Relaxed surfaces of ZrTaSi (Pnma)

Miller indices refer to the conventional cell with roughly a = 7.0 Å, b = 3.6 Å, c = 8.5 Å. A slab's termination, or an adsorbate's site, needn't be the most stable one. Unless it was free, the lattice is the bulk crystal's, which may come from another functional.

A (311) slab (24 Si, 24 Ta and 24 Zr atoms), relaxed in r2SCAN:
72
Lattice="9.2072 0 0 -4.3086 12.221 0 0 0 26.3051" pbc="T T F"
Zr -0.314 11.625 7.738
Ta 5.175 2.279 8.142
Zr 5.68 7.34 8.144
Si -2.798 9.971 8.092
Si 1.88 10.01 8.101
Ta -0.525 8.781 8.292
Si 1.37 4.673 8.611
Si 6.171 4.696 8.646
Ta -0.817 6.125 8.624
Ta 6.756 0.29 8.791
Zr 2.123 7.388 8.901
Zr -0.929 3.07 9.341
Zr 2.44 2.226 9.468
Ta 3.789 4.997 9.784
Zr 4.103 10.038 9.824
Si -0.039 0.536 9.937
Si 4.584 0.576 10.082
Ta -2.035 11.481 10.094
Ta -2.254 8.702 10.468
Si 4.59 7.37 10.568
Si 0.016 7.486 10.605
Ta 5.454 2.941 10.675
Zr 0.794 10.17 10.708
Zr 6.848 5.774 11.191
Zr 0.942 4.976 11.367
Zr 6.991 0.57 11.815
Ta 2.341 7.786 11.812
Si 3.166 3.335 11.884
Ta 0.838 1.992 11.979
Si 7.786 3.279 12.006
Ta -3.702 11.454 12.31
Si -1.422 10.206 12.422
Si 3.179 10.156 12.466
Zr 3.651 0.685 12.623
Ta 3.987 5.68 12.578
Zr 5.38 8.499 13.034
Zr -0.482 7.724 13.271
Zr 5.556 3.317 13.683
Ta 0.911 10.543 13.727
Si 1.719 6.067 13.839
Si 6.321 6.017 13.884
Ta -0.607 4.769 13.995
Si 1.421 0.723 14.299
Ta 8.369 2.01 14.326
Si 6.041 0.667 14.421
Zr 2.216 3.432 14.49
Ta 2.558 8.437 14.493
Zr 3.956 11.247 14.938
Zr -1.949 10.449 15.114
Ta 3.753 1.061 15.63
Zr 4.105 6.054 15.597
Si 4.882 8.737 15.7
Si 0.309 8.853 15.737
Ta -2.055 7.521 15.837
Si 4.623 3.426 16.223
Ta 6.934 4.742 16.211
Si 0.039 3.466 16.368
Zr 0.796 6.185 16.481
Ta 1.109 11.226 16.521
Zr 6.768 1.776 16.838
Zr 0.929 0.932 16.964
Zr 2.775 8.836 17.404
Ta 2.451 3.712 17.514
Ta -3.491 10.098 17.681
Si -1.272 11.527 17.659
Si 3.529 11.55 17.694
Ta 5.424 7.442 18.013
Ta 4.032 1.723 18.163
Si 3.018 6.213 18.204
Si -1.511 6.252 18.214
Zr -0.781 8.883 18.161
Zr 5.213 4.599 18.567

A (212) slab (20 Si, 20 Ta and 20 Zr atoms), relaxed in r2SCAN:
60
Lattice="10.0897 0 0 -4.8474 9.8468 0 0 0 25.8198" pbc="T T F"
Si -3.966 8.884 7.621
Zr 3.429 9.227 7.755
Zr 3.053 0.542 8.385
Ta 5.227 6.508 8.4
Si 5.822 0.599 8.46
Ta 0.121 1.457 8.456
Si 2.06 3.199 8.578
Ta 7.703 2.372 8.829
Ta -2.3 7.311 8.91
Zr 4.79 3.322 9.072
Si 7.101 4.896 9.431
Zr -0.243 4.507 9.686
Zr 0.636 7.915 9.725
Si 3.417 7.579 9.832
Ta 2.665 5.148 10.324
Zr -4.383 9.033 10.431
Ta 7.647 0.208 10.511
Si -1.661 9.107 10.743
Si -0.613 2.026 10.824
Ta 5.02 1.118 10.956
Ta 5.243 5.975 11.025
Zr 2.148 2.078 11.151
Si 4.439 3.603 11.744
Zr 7.203 3.303 11.801
Zr -1.935 6.558 11.839
Si 0.825 6.219 11.873
Ta 0.002 3.858 12.629
Zr 3.082 7.772 12.55
Ta 0.197 8.74 12.648
Si 6.86 0.748 12.925
Si 5.851 7.809 12.895
Ta 2.619 4.698 13.191
Ta -2.424 9.663 13.172
Zr 9.629 0.784 13.27
Si 1.797 2.337 13.947
Zr 4.557 1.998 13.98
Zr 5.507 5.253 14.019
Si -1.818 4.954 14.076
Zr 0.474 6.478 14.669
Ta 7.468 2.581 14.795
Ta -2.399 7.438 14.863
Si 3.234 6.53 14.995
Si -0.565 9.296 15.077
Ta 5.064 8.349 15.309
Zr 2.157 9.37 15.388
Ta -0.044 3.408 15.496
Si 9.294 0.978 15.988
Zr 1.986 0.641 16.095
Zr 2.864 4.049 16.133
Si 5.61 3.661 16.388
Zr -2.169 5.235 16.748
Ta 4.921 1.245 16.909
Ta 5.008 6.184 16.991
Si 0.561 5.357 17.241
Ta 7.484 2.049 17.42
Ta 2.5 7.099 17.364
Si -3.201 7.958 17.36
Zr -0.432 8.014 17.435
Zr 4.435 9.177 18.065
Si 1.739 9.519 18.198

A (211) slab (20 Si, 20 Ta and 20 Zr atoms), relaxed in r2SCAN with the first 22 atoms held:
60
Lattice="9.2072 0 0 -2.8724 9.6722 0 0 0 26.4515" pbc="T T F"
Ta 3.779 1.108 11.345
Ta 2.556 8.565 11.705
Zr 4.111 6.012 12.331
Si 0.012 3.348 12.439
Si 4.616 3.289 12.495
Ta 6.946 4.606 12.623
Zr 0.943 0.752 12.736
Zr 6.828 1.556 12.729
Ta -2.047 7.374 12.842
Si 4.887 8.632 13.026
Si 0.283 8.691 12.97
Zr 0.788 5.968 13.134
Ta 2.342 3.415 13.76
Ta 3.992 1.2 14.12
Zr 2.674 8.319 14.747
Si 3.179 5.597 14.911
Si -1.424 5.656 14.855
Ta 5.51 6.913 15.038
Zr 5.392 3.864 15.145
Zr -0.493 3.06 15.151
Ta 8.596 0.01 15.258
Si 1.719 1.326 15.385
Si -0.068 8.324 7.598
Zr 7.111 1.312 7.678
Si 4.732 8.289 7.693
Ta 0.608 0.06 7.901
Zr 6.905 6.619 8.01
Ta 0.912 2.744 8.067
Si 3.269 4.038 8.122
Si 7.85 3.997 8.122
Zr 1.02 5.777 8.058
Zr 3.58 1.284 8.392
Ta 2.339 8.509 8.84
Ta 3.961 6.294 9.219
Zr 5.534 3.708 9.851
Si 1.458 1.049 10.083
Si 6.042 0.966 10.085
Ta 8.394 2.279 10.2
Ta -0.599 5.079 10.426
Zr -0.494 8.103 10.351
Zr 5.408 8.919 10.364
Si 6.288 6.301 10.605
Si 1.75 6.402 10.571
Zr 2.224 3.651 10.73
Si 6.312 1.257 15.399
Zr -0.666 8.262 15.55
Ta 0.909 5.743 16.181
Ta 2.544 3.525 16.641
Zr 4.155 0.987 17.111
Zr 3.948 6.144 17.446
Si 6.317 7.906 17.37
Si 1.836 7.957 17.424
Ta 4.096 9.257 17.384
Zr 7.281 5.327 17.494
Ta 7.153 2.238 17.595
Zr 0.71 0.911 17.823
Si 0.187 3.612 17.844
Si 4.941 3.603 17.891
Ta -0.477 7.888 18.403
Ta 1.121 5.856 18.764

A (013) slab (20 Si, 20 Ta and 20 Zr atoms), relaxed in r2SCAN:
60
Lattice="6.9935 0 0 0 13.8043 0 0 0 25.0147" pbc="T T F"
Si 1.771 0.323 7.664
Zr 3.084 4.792 7.669
Si 1.726 7.225 7.664
Zr 0.413 11.695 7.669
Ta 0.888 2.716 8.015
Ta 2.609 9.618 8.015
Ta 6.118 0.63 8.238
Ta 4.373 7.532 8.238
Si 5.352 3.186 8.342
Si 5.139 10.088 8.342
Zr 6.724 5.578 8.676
Zr 3.766 12.48 8.676
Zr 3.24 1.886 9.722
Zr 0.257 8.788 9.722
Si 1.766 4.273 9.948
Si 1.731 11.175 9.948
Ta 2.569 6.778 10.136
Ta 0.927 13.68 10.136
Ta 4.423 4.709 10.408
Ta 6.068 11.611 10.408
Si 5.276 0.278 10.651
Si 5.214 7.18 10.651
Zr 6.703 2.695 10.817
Zr 3.788 9.598 10.817
Zr 0.3 5.898 11.961
Zr 3.197 12.8 11.961
Si 1.8 1.438 12.138
Si 1.697 8.34 12.138
Ta 2.571 3.906 12.37
Ta 0.926 10.808 12.37
Ta 4.423 1.842 12.645
Ta 6.067 8.744 12.645
Si 5.193 4.31 12.877
Si 5.297 11.212 12.877
Zr 3.797 6.752 13.054
Zr 6.693 13.654 13.054
Zr 0.291 3.052 14.198
Zr 3.206 9.954 14.198
Si 1.718 5.469 14.364
Si 1.779 12.372 14.364
Ta 2.571 1.039 14.607
Ta 0.926 7.941 14.607
Ta 6.066 5.872 14.879
Ta 4.424 12.774 14.879
Si 5.228 1.474 15.067
Si 5.263 8.376 15.067
Zr 3.754 3.861 15.293
Zr 6.737 10.763 15.293
Zr 0.269 0.17 16.339
Zr 3.228 7.072 16.339
Si 1.642 2.562 16.673
Si 1.855 9.464 16.673
Ta 0.876 5.117 16.777
Ta 2.621 12.019 16.777
Ta 6.106 3.032 17
Ta 4.385 9.934 17
Zr 3.91 0.955 17.345
Zr 6.581 7.857 17.345
Si 5.223 5.425 17.351
Si 5.268 12.327 17.351

A (010) slab (12 Si, 12 Ta and 12 Zr atoms), relaxed in r2SCAN:
36
Lattice="6.9935 0 0 0 8.4586 0 0 0 24.0909" pbc="T T F"
Si 5.241 1.137 7.487
Si 1.744 3.093 7.487
Ta 2.721 0.639 7.575
Ta 6.217 3.59 7.575
Zr 3.122 5.653 7.663
Zr 6.618 7.035 7.663
Zr 0.286 1.426 9.319
Zr 3.783 2.803 9.319
Ta 0.928 4.77 9.334
Si 5.261 5.346 9.285
Si 1.764 7.342 9.285
Ta 4.425 7.918 9.334
Ta 2.568 0.52 11.142
Ta 6.065 3.71 11.142
Zr 3.205 5.662 11.138
Zr 6.702 7.026 11.138
Si 5.209 1.17 11.154
Si 1.712 3.059 11.154
Ta 0.928 4.749 12.949
Si 5.281 5.4 12.937
Si 1.785 7.288 12.937
Ta 4.425 7.939 12.949
Zr 0.291 1.432 12.953
Zr 3.788 2.797 12.953
Ta 2.569 0.541 14.757
Si 5.23 1.117 14.806
Si 1.733 3.113 14.806
Ta 6.065 3.688 14.757
Zr 3.21 5.656 14.772
Zr 6.707 7.032 14.772
Zr 0.375 1.424 16.427
Zr 3.872 2.806 16.427
Ta 0.776 4.869 16.516
Ta 4.273 7.819 16.516
Si 5.249 5.366 16.604
Si 1.753 7.322 16.604

A (104) slab (24 Si, 24 Ta and 24 Zr atoms), relaxed in r2SCAN with the first 29 atoms held:
72
Lattice="3.6364 0 0 0 29.2248 0 0 0 27.3157" pbc="T T F"
Ta 2.727 13.874 11.548
Ta 2.727 24.845 11.507
Si 0.909 2.056 11.685
Si 2.727 16.59 11.661
Zr 0.909 22.401 11.719
Zr 0.909 18.65 12.042
Zr 2.727 10.575 12.562
Zr 2.727 6.824 12.884
Si 0.909 12.635 12.942
Si 2.727 27.169 12.919
Ta 0.909 4.38 13.096
Ta 0.909 15.351 13.055
Ta 2.727 2.315 13.531
Ta 2.727 20.568 13.572
Si 0.909 8.75 13.709
Si 2.727 23.284 13.685
Zr 0.909 29.095 13.743
Zr 0.909 25.344 14.066
Zr 2.727 17.269 14.586
Si 2.727 4.639 14.943
Zr 2.727 13.518 14.908
Si 0.909 19.329 14.966
Ta 0.909 11.074 15.12
Ta 0.909 22.045 15.079
Ta 2.727 9.009 15.556
Ta 2.727 27.262 15.597
Si 2.727 0.754 15.709
Si 0.909 15.444 15.733
Zr 0.909 6.564 15.767
Ta 2.727 0.542 7.56
Si 2.727 3.239 7.717
Zr 0.909 5.177 8.199
Zr 2.727 26.513 8.714
Si 0.909 28.527 8.912
Ta 0.909 1.964 9.007
Si 2.727 13.868 8.952
Zr 2.727 22.54 9.015
Ta 0.909 20.201 9.081
Ta 2.727 7.184 9.518
Ta 2.727 18.217 9.497
Si 0.909 24.546 9.648
Si 2.727 9.963 9.748
Zr 0.909 15.747 9.713
Zr 0.909 11.993 9.989
Zr 2.727 3.916 10.594
Zr 2.727 0.163 10.864
Si 0.909 5.958 10.922
Si 2.727 20.455 10.916
Ta 0.909 8.666 10.992
Ta 0.909 26.921 11.04
Zr 0.909 2.791 16.053
Zr 2.727 23.99 16.625
Zr 2.727 20.29 16.875
Si 2.727 11.362 16.969
Si 0.909 26.022 16.998
Ta 0.909 28.751 17.09
Ta 0.909 17.776 17.171
Ta 2.727 4.739 17.64
Zr 0.909 13.337 17.619
Ta 2.727 15.727 17.597
Si 2.727 7.416 17.695
Si 0.909 22.198 17.734
Zr 0.909 9.425 17.904
Zr 2.727 1.42 18.655
Si 0.909 3.448 18.893
Si 2.727 18.218 18.912
Zr 2.727 26.901 18.937
Ta 0.909 6.18 19.055
Ta 0.909 24.426 19.173
Zr 0.909 20.097 19.615
Ta 2.727 22.444 19.562
Si 0.909 28.777 19.691
